Relaxed structures from a DFT study of one Cr atom on free-standing monolayer 1H-TaS2 with one S vacancy in the upper face

They can include metastable forms and reference structures, such as a clean host or a free molecule. Learned potentials proposed many of the starting structures, and made any amorphous part.

A slab (CrS31Ta16, net moment 1 μB), relaxed in rev-vdW-DF2:
48
Lattice="13.3021 0 0 -6.6511 11.52 0 0 0 17" pbc="T T F"
S 4.986 8.629 6.75
S 8.31 8.628 6.746
S -3.286 11.507 6.721
S 3.279 11.504 6.718
S 6.644 11.476 6.721
S 6.647 0.004 6.833
S -1.669 2.921 6.768
S 1.667 2.916 6.772
S 4.99 2.89 6.809
S 8.295 2.891 6.815
S 0.003 5.752 6.803
S 3.337 5.765 6.826
S 6.646 5.762 6.799
S 9.959 5.766 6.829
S -1.657 8.632 6.795
S 1.656 8.63 6.789
Ta 1.654 0.949 8.182
Ta 11.636 0.959 8.179
Ta 6.654 9.547 8.287
Ta -3.353 9.6 8.318
Ta 3.35 9.598 8.321
Ta 4.949 0.967 8.363
Ta 8.361 0.963 8.364
Ta 3.34 3.843 8.369
Ta 9.962 3.833 8.365
Ta 0.001 3.851 8.371
Ta 6.64 3.884 8.383
Ta -1.639 6.713 8.372
Ta 1.646 6.717 8.373
Ta 5.017 6.748 8.376
Ta 8.278 6.748 8.374
Ta 0.012 9.557 8.371
S 6.647 0.004 9.905
S 1.673 2.837 9.95
S 11.626 2.844 9.949
S 4.988 2.873 9.936
S 8.301 2.876 9.929
S 0.001 5.74 9.95
S 3.335 5.771 9.925
S 9.961 5.77 9.916
S -5.023 8.713 9.911
S -1.694 8.659 9.917
S 1.691 8.657 9.927
S 5.02 8.717 9.911
S -3.423 11.507 9.864
S 3.421 11.506 9.867
S 6.648 5.775 9.958
Cr -0.006 1.271 10.282

A slab (CrS31Ta16, net moment 1 μB), relaxed in rev-vdW-DF2:
48
Lattice="13.3021 0 0 -6.6511 11.52 0 0 0 17" pbc="T T F"
S 0.023 0.022 6.726
S 3.323 0.002 6.745
S -1.682 2.921 6.718
S 1.659 2.882 6.749
S -4.968 8.608 6.721
S 6.628 0.006 6.835
S 4.974 2.877 6.804
S 8.283 2.883 6.816
S 3.316 5.741 6.831
S 6.632 5.747 6.809
S -0.005 5.763 6.788
S 9.962 5.756 6.836
S -1.665 8.633 6.794
S 1.663 8.636 6.805
S 4.946 8.613 6.77
S 3.277 11.497 6.767
Ta 11.624 0.959 8.181
Ta 6.643 9.602 8.181
Ta 1.702 0.98 8.287
Ta 0.002 3.816 8.322
Ta -3.348 9.617 8.319
Ta 4.928 0.968 8.376
Ta 8.31 0.969 8.367
Ta 3.3 3.79 8.378
Ta 6.602 3.824 8.384
Ta 9.988 3.791 8.364
Ta -1.624 6.728 8.371
Ta 1.639 6.73 8.375
Ta 4.985 6.704 8.37
Ta 8.276 6.745 8.363
Ta 0.005 9.57 8.374
Ta 3.307 9.588 8.374
S 6.625 0.003 9.913
S -1.615 2.798 9.869
S 1.599 2.807 9.914
S 8.3 2.887 9.93
S -0.012 5.719 9.931
S 3.311 5.74 9.922
S 6.646 5.757 9.938
S 9.961 5.756 9.903
S -5.038 8.725 9.864
S -1.708 8.652 9.921
S -3.42 11.506 9.914
S 9.991 0.022 9.955
S 4.964 2.87 9.956
S 1.671 8.644 9.952
S 5.017 8.645 9.954
Cr 5.539 10.881 10.282

A slab (CrS31Ta16, net moment 2 μB), relaxed in rev-vdW-DF2:
48
Lattice="13.3021 0 0 -6.6511 11.52 0 0 0 17" pbc="T T F"
Cr -0.005 1.729 6.624
S 1.792 2.998 7.002
S 11.5 2.995 7.007
S -0.001 5.789 7.112
S -3.279 11.502 7.099
S 3.27 11.504 7.1
S 6.649 0.009 7.198
S 5.034 2.89 7.175
S 8.264 2.889 7.175
S 6.649 5.748 7.168
S 3.363 5.783 7.198
S 9.936 5.783 7.195
S -1.681 8.644 7.171
S 1.679 8.644 7.172
S 4.973 8.594 7.171
S 8.326 8.592 7.171
S 6.647 11.4 7.857
Ta 1.892 1.127 8.649
Ta -0.004 3.881 8.634
Ta 4.96 0.984 8.737
Ta 8.333 0.983 8.738
Ta 11.404 1.122 8.653
Ta 3.364 3.831 8.729
Ta 9.933 3.835 8.729
Ta -1.65 6.7 8.723
Ta 1.649 6.704 8.725
Ta -3.33 9.614 8.733
Ta -0.002 9.577 8.73
Ta 3.334 9.617 8.731
Ta 6.651 3.88 8.761
Ta 5.043 6.694 8.777
Ta 8.26 6.694 8.775
Ta 6.655 9.271 8.807
S 6.649 0.003 10.278
S -1.635 2.891 10.254
S 1.627 2.89 10.255
S 4.987 2.878 10.314
S 8.311 2.877 10.315
S -0.002 5.721 10.27
S -3.32 5.752 10.294
S 3.316 5.751 10.293
S -1.673 8.634 10.288
S 1.671 8.635 10.287
S -3.372 11.507 10.297
S 3.363 11.507 10.298
S 6.649 5.735 10.375
S -4.94 8.633 10.376
S 4.936 8.637 10.373

A slab (CrS31Ta16, net moment 2 μB), relaxed in rev-vdW-DF2:
48
Lattice="13.3021 0 0 -6.6511 11.52 0 0 0 17" pbc="T T F"
S 1.648 2.932 6.628
S 5.017 2.898 6.627
S -3.286 11.485 6.625
S 6.67 0.004 6.708
S -1.625 2.859 6.703
S 8.323 2.888 6.687
S -3.322 5.765 6.724
S 0.016 5.76 6.714
S 3.336 5.778 6.708
S 6.66 5.766 6.688
S -4.991 8.69 6.704
S -1.654 8.656 6.714
S 1.703 8.665 6.732
S 4.969 8.67 6.745
S 3.337 11.495 6.747
Ta 4.993 1.025 8.227
Ta 1.96 1.126 8.193
Ta 3.383 3.811 8.225
Ta 6.624 3.824 8.241
Ta 8.304 1.005 8.273
Ta 11.389 1.087 8.346
Ta -0.003 3.829 8.27
Ta 9.973 3.816 8.264
Ta -1.636 6.738 8.272
Ta 1.678 6.744 8.277
Ta 5.023 6.695 8.273
Ta 8.286 6.736 8.265
Ta 6.629 9.322 8.35
Ta -3.332 9.601 8.268
Ta 0.032 9.604 8.278
Ta 3.296 9.588 8.367
S 0.11 0.069 9.14
S 3.381 0.017 9.829
S 6.619 0.028 9.807
S 1.703 2.921 9.829
S 5.005 2.892 9.834
S 8.289 2.923 9.828
S 0.012 5.748 9.83
S 3.332 5.721 9.804
S 6.673 5.72 9.827
S -3.327 5.762 9.803
S -1.668 8.658 9.83
S -1.668 2.939 9.9
S -4.941 8.614 9.901
S 1.645 8.631 9.889
S 9.816 0.067 9.994
S 4.959 8.475 9.998
Cr 5.162 10.665 10.375

A slab (CrS31Ta16, net moment 2 μB), relaxed in rev-vdW-DF2:
48
Lattice="13.3021 0 0 -6.6511 11.52 0 0 0 17" pbc="T T F"
S -1.654 3.052 6.804
S -4.836 8.566 6.817
S 3.412 0.001 6.887
S 5.021 2.902 6.939
S 8.28 2.858 6.913
S 1.702 2.96 6.889
S 6.614 5.748 6.909
S -3.321 5.766 6.937
S -0.031 5.751 6.931
S 1.453 8.523 6.879
S -1.69 8.62 6.935
S 6.686 0.02 6.974
S 3.356 5.787 6.976
S 4.933 8.751 7.007
S 3.399 11.412 7.002
S 0.056 0.027 7.807
Ta 5.005 1.015 8.522
Ta 8.379 0.993 8.536
Ta 1.978 1.148 8.464
Ta 11.382 1.451 8.481
Ta 3.382 3.834 8.523
Ta 0.045 3.873 8.501
Ta 6.678 3.867 8.513
Ta 9.85 3.863 8.499
Ta 1.628 6.597 8.532
Ta 8.263 6.594 8.502
Ta -1.678 6.709 8.516
Ta 5.041 6.759 8.541
Ta 6.946 9.125 8.5
Ta 2.876 9.339 8.535
Ta -3.274 9.638 8.504
Ta -0.124 9.642 8.531
Cr 4.918 10.517 8.576
S 3.34 0 10.106
S 6.669 0.027 10.088
S 1.661 2.9 10.101
S 5.02 2.9 10.099
S 8.291 2.88 10.112
S -0.044 5.73 10.105
S 6.639 5.742 10.122
S -3.326 5.76 10.075
S 3.352 5.768 10.09
S -1.711 8.619 10.102
S 4.965 8.773 10.077
S 3.432 11.439 10.07
S -1.654 3.013 10.187
S 1.45 8.523 10.192
S -4.86 8.58 10.196

A slab (CrS31Ta16, net moment 2 μB), relaxed in rev-vdW-DF2:
48
Lattice="13.3021 0 0 -6.6511 11.52 0 0 0 17" pbc="T T F"
S -1.654 3.013 6.813
S 1.451 8.523 6.808
S -4.861 8.58 6.806
S 3.342 -0.001 6.892
S 6.67 0.027 6.911
S 1.661 2.901 6.897
S 5.02 2.901 6.898
S 8.291 2.88 6.886
S -0.044 5.73 6.896
S 6.638 5.742 6.878
S -3.326 5.76 6.925
S 3.352 5.768 6.909
S -1.711 8.619 6.898
S 4.967 8.775 6.924
S 3.432 11.438 6.93
Cr 4.917 10.518 8.426
Ta 5.006 1.016 8.477
Ta 8.379 0.994 8.464
Ta 1.98 1.148 8.532
Ta 11.38 1.45 8.518
Ta 3.384 3.834 8.475
Ta 0.046 3.872 8.498
Ta 6.679 3.866 8.485
Ta 9.849 3.863 8.5
Ta 1.629 6.597 8.468
Ta 8.262 6.595 8.497
Ta -1.678 6.71 8.484
Ta 5.041 6.76 8.459
Ta 6.947 9.126 8.502
Ta 2.876 9.338 8.465
Ta -3.274 9.638 8.496
Ta -0.124 9.643 8.469
S 0.057 0.029 9.19
S 6.685 0.02 10.025
S 3.355 5.786 10.023
S 4.934 8.752 9.994
S 3.398 11.413 9.998
S 3.412 0.002 10.111
S 5.021 2.902 10.06
S 8.28 2.859 10.087
S 1.702 2.959 10.109
S 6.613 5.747 10.09
S -3.321 5.766 10.062
S -0.032 5.75 10.068
S 1.453 8.523 10.121
S -1.69 8.621 10.066
S -1.654 3.052 10.194
S -4.835 8.566 10.183

A slab (CrS31Ta16, net moment 2 μB), relaxed in rev-vdW-DF2:
48
Lattice="13.3021 0 0 -6.6511 11.52 0 0 0 17" pbc="T T F"
Cr 5.162 10.666 6.624
S 9.816 0.067 7.007
S 4.958 8.475 7.003
S -1.669 2.939 7.1
S -4.942 8.614 7.099
S 1.644 8.631 7.113
S 3.38 0.018 7.171
S 6.619 0.028 7.194
S 1.703 2.92 7.172
S 5.005 2.892 7.167
S 8.288 2.922 7.173
S 0.012 5.748 7.171
S 3.332 5.721 7.197
S 6.672 5.721 7.174
S -3.327 5.762 7.198
S -1.668 8.658 7.171
S 0.109 0.068 7.859
Ta 3.295 9.588 8.634
Ta 8.303 1.005 8.728
Ta 11.388 1.087 8.654
Ta -0.003 3.829 8.73
Ta 9.972 3.816 8.737
Ta -1.636 6.738 8.729
Ta 1.676 6.743 8.724
Ta 5.022 6.695 8.729
Ta 8.285 6.736 8.736
Ta 6.628 9.322 8.651
Ta -3.332 9.601 8.732
Ta 0.03 9.603 8.723
Ta 4.992 1.025 8.774
Ta 1.958 1.125 8.808
Ta 3.382 3.811 8.776
Ta 6.624 3.825 8.76
S 6.669 0.004 10.293
S -1.625 2.859 10.297
S 8.322 2.888 10.314
S -3.322 5.765 10.277
S 0.015 5.76 10.287
S 3.335 5.778 10.292
S 6.659 5.767 10.313
S -4.992 8.691 10.296
S -1.656 8.656 10.288
S 1.702 8.665 10.269
S 4.968 8.67 10.256
S 3.337 11.495 10.254
S 1.647 2.932 10.373
S 5.017 2.898 10.374
S -3.287 11.486 10.376

A slab (CrS31Ta16, net moment 3 μB), relaxed in rev-vdW-DF2:
48
Lattice="13.3021 0 0 -6.6511 11.52 0 0 0 17" pbc="T T F"
S -0.932 3.108 6.146
S 1.947 2.821 7.09
S -0.021 5.929 7.194
S 3.393 5.735 7.347
S -3.171 11.435 7.253
S 6.736 0.002 7.445
S 5.116 2.853 7.39
S -1.654 8.625 7.378
S 1.685 8.64 7.377
S 4.949 8.56 7.359
S 8.322 8.564 7.383
S 3.331 11.517 7.437
Ta 10.718 2.32 7.503
S 6.686 5.696 7.451
S 8.366 2.848 7.558
S 9.975 5.606 7.598
S 13.239 0.073 8.138
Ta 0.139 3.835 8.348
Ta 2.009 1.017 8.758
Ta 3.385 3.8 8.875
Ta -1.663 6.747 8.943
Ta 1.696 6.682 8.864
Ta 6.596 9.352 8.908
Ta -3.34 9.581 8.929
Ta 5.038 0.948 8.965
Ta 5.017 6.673 8.974
Ta 3.304 9.538 9
Ta 0.011 9.572 8.963
Ta 8.295 0.858 9.124
Ta 6.608 3.816 9.065
Ta 8.241 6.679 9.06
Cr 11.341 0.589 9.203
Ta 9.602 3.94 9.512
S -1.601 2.782 9.728
S 1.532 2.846 10.237
S -0.019 5.539 10.26
S 4.926 2.843 10.549
S 3.281 5.684 10.464
S 1.633 8.517 10.507
S -1.666 8.624 10.513
S -5.017 8.702 10.538
S -3.361 11.495 10.495
S 6.6 5.746 10.621
S 4.962 8.591 10.563
S -0.054 11.438 10.587
S -3.295 5.933 10.728
S 3.25 11.352 10.695
S 8.128 2.739 10.854

A slab (CrS31Ta16, net moment 2 μB), relaxed in rev-vdW-DF2:
48
Lattice="13.3021 0 0 -6.6511 11.52 0 0 0 17" pbc="T T F"
Cr -5.164 10.661 6.628
S 3.484 0.063 6.999
S 8.339 8.471 6.999
S 1.665 2.943 7.101
S -1.644 8.629 7.11
S 4.935 8.606 7.101
S 6.679 0.032 7.194
S 9.918 0.02 7.171
S 5.012 2.918 7.166
S 8.283 2.897 7.17
S 11.592 2.92 7.171
S -0.016 5.748 7.171
S 6.63 5.72 7.166
S 9.963 5.719 7.194
S 3.321 5.762 7.2
S 1.665 8.659 7.171
S 13.189 0.065 7.861
Ta 1.915 1.082 8.647
Ta 6.671 9.321 8.647
Ta -3.294 9.582 8.634
Ta 4.987 1.001 8.728
Ta -0.004 3.825 8.728
Ta 3.34 3.806 8.736
Ta -1.688 6.744 8.721
Ta 1.633 6.737 8.728
Ta 5.025 6.724 8.737
Ta 8.278 6.7 8.728
Ta -0.034 9.61 8.721
Ta 3.336 9.61 8.728
Ta 8.307 1.032 8.773
Ta 11.344 1.13 8.808
Ta 6.653 3.839 8.761
Ta 9.911 3.809 8.773
S 6.629 0.006 10.291
S 1.622 2.858 10.29
S 4.978 2.883 10.321
S -0.021 5.76 10.282
S 3.315 5.766 10.274
S 6.644 5.767 10.321
S 9.96 5.776 10.291
S -4.973 8.67 10.255
S -1.702 8.662 10.268
S 1.653 8.658 10.283
S 4.986 8.686 10.29
S -3.345 11.492 10.255
S -1.656 2.934 10.372
S 8.273 2.903 10.369
S 3.282 11.487 10.372
